Relaxed surfaces of WB (Pnma)

Miller indices refer to the conventional cell with roughly a = 6.0 Å, b = 3.1 Å, c = 4.5 Å. A slab's termination, or an adsorbate's site, needn't be the most stable one. Unless it was free, the lattice is the bulk crystal's, which may come from another functional.

A (001) slab (8 B and 8 W atoms), relaxed in RPBE:
16
Lattice="3.0901 0 0 0 6.0745 0 0 0 22.5461" pbc="T T F"
B 2.318 0.262 7.374
W 0.773 1.939 7.511
B 0.773 5.751 7.753
W 2.318 4.194 8.392
W 2.318 1.06 9.622
B 0.773 2.845 9.616
B 2.318 3.249 10.586
W 0.773 4.997 10.727
W 0.773 1.96 11.819
B 2.318 0.212 11.96
W 2.318 4.098 12.924
B 0.773 5.882 12.93
W 2.318 1.157 14.154
B 0.773 2.714 14.793
W 0.773 4.976 15.035
B 2.318 3.3 15.172

A (001) slab with H2O added as an adsorbate (16 B, 2 H, 1 O and 16 W atoms), relaxed in RPBE with the first 16 atoms held:
35
Lattice="-6.1802 0 0 -3.0901 -6.0745 0 0 0 22.5461" pbc="T T F"
B -6.953 -5.812 6.124
B -3.863 -5.812 6.124
W -5.408 -4.135 6.261
W -2.318 -4.135 6.261
B -5.408 -0.323 6.503
B -2.318 -0.323 6.503
W -6.953 -1.881 7.142
W -3.863 -1.881 7.142
W -6.953 -5.014 8.372
W -3.863 -5.014 8.372
B -5.408 -3.229 8.366
B -2.318 -3.229 8.366
B -6.953 -2.826 9.336
B -3.863 -2.826 9.336
W -5.408 -1.077 9.477
W -2.318 -1.077 9.477
W -5.408 -4.117 10.571
W -2.318 -4.109 10.575
B -6.952 -5.863 10.713
B -3.864 -5.863 10.713
W -6.955 -1.974 11.678
W -3.86 -1.975 11.678
B -5.408 -0.19 11.677
B -2.318 -0.199 11.692
W -6.957 -4.915 12.899
W -3.858 -4.915 12.899
B -2.317 -3.304 13.425
B -5.407 -3.369 13.565
W -5.407 -1.103 13.78
W -2.317 -1.076 13.846
B -6.952 -2.774 13.914
B -3.863 -2.774 13.914
H -6.189 -5.957 16.096
H -4.642 -5.935 16.087
O -2.317 -0.47 16.112

A (001) slab with NH3 added as an adsorbate (16 B, 3 H, 1 N and 16 W atoms), relaxed in RPBE with the first 16 atoms held:
36
Lattice="-6.1802 0 0 -3.0901 -6.0745 0 0 0 22.5461" pbc="T T F"
B -6.953 -5.812 6.124
B -3.863 -5.812 6.124
W -5.408 -4.135 6.261
W -2.318 -4.135 6.261
B -5.408 -0.323 6.503
B -2.318 -0.323 6.503
W -6.953 -1.881 7.142
W -3.863 -1.881 7.142
W -6.953 -5.014 8.372
W -3.863 -5.014 8.372
B -5.408 -3.229 8.366
B -2.318 -3.229 8.366
B -6.953 -2.826 9.336
B -3.863 -2.826 9.336
W -5.408 -1.077 9.477
W -2.318 -1.077 9.477
W -5.408 -4.123 10.571
W -2.317 -4.11 10.578
B -6.953 -5.865 10.716
B -3.862 -5.865 10.716
W -6.956 -1.976 11.68
W -3.859 -1.976 11.68
B -5.408 -0.195 11.679
B -2.318 -0.202 11.682
W -6.952 -4.933 12.903
W -3.864 -4.933 12.903
B -2.318 -3.304 13.381
B -5.408 -3.39 13.594
W -5.408 -1.117 13.779
B -6.953 -2.786 13.908
B -3.862 -2.786 13.908
W -2.318 -1.078 13.867
N -2.316 -0.859 16.162
H -5.423 -5.932 16.365
H -3.141 -1.289 16.583
H -1.475 -1.261 16.58

A (001) slab (16 B and 16 W atoms), relaxed in RPBE with the first 16 atoms held:
32
Lattice="-6.1802 0 0 -3.0901 -6.0745 0 0 0 22.5461" pbc="T T F"
B -6.953 -5.812 6.124
B -3.863 -5.812 6.124
W -5.408 -4.135 6.261
W -2.318 -4.135 6.261
B -5.408 -0.323 6.503
B -2.318 -0.323 6.503
W -6.953 -1.881 7.142
W -3.863 -1.881 7.142
W -6.953 -5.014 8.372
W -3.863 -5.014 8.372
B -5.408 -3.229 8.366
B -2.318 -3.229 8.366
B -6.953 -2.826 9.336
B -3.863 -2.826 9.336
W -5.408 -1.077 9.477
W -2.318 -1.077 9.477
W -5.408 -4.115 10.571
W -2.317 -4.114 10.57
B -6.953 -5.863 10.713
B -3.862 -5.864 10.713
W -6.952 -1.977 11.674
W -3.863 -1.977 11.674
B -5.408 -0.191 11.68
B -2.318 -0.193 11.681
W -6.953 -4.917 12.901
W -3.862 -4.918 12.901
B -5.408 -3.361 13.542
B -2.318 -3.36 13.543
W -5.408 -1.101 13.787
W -2.318 -1.101 13.787
B -6.953 -2.776 13.921
B -3.863 -2.776 13.921
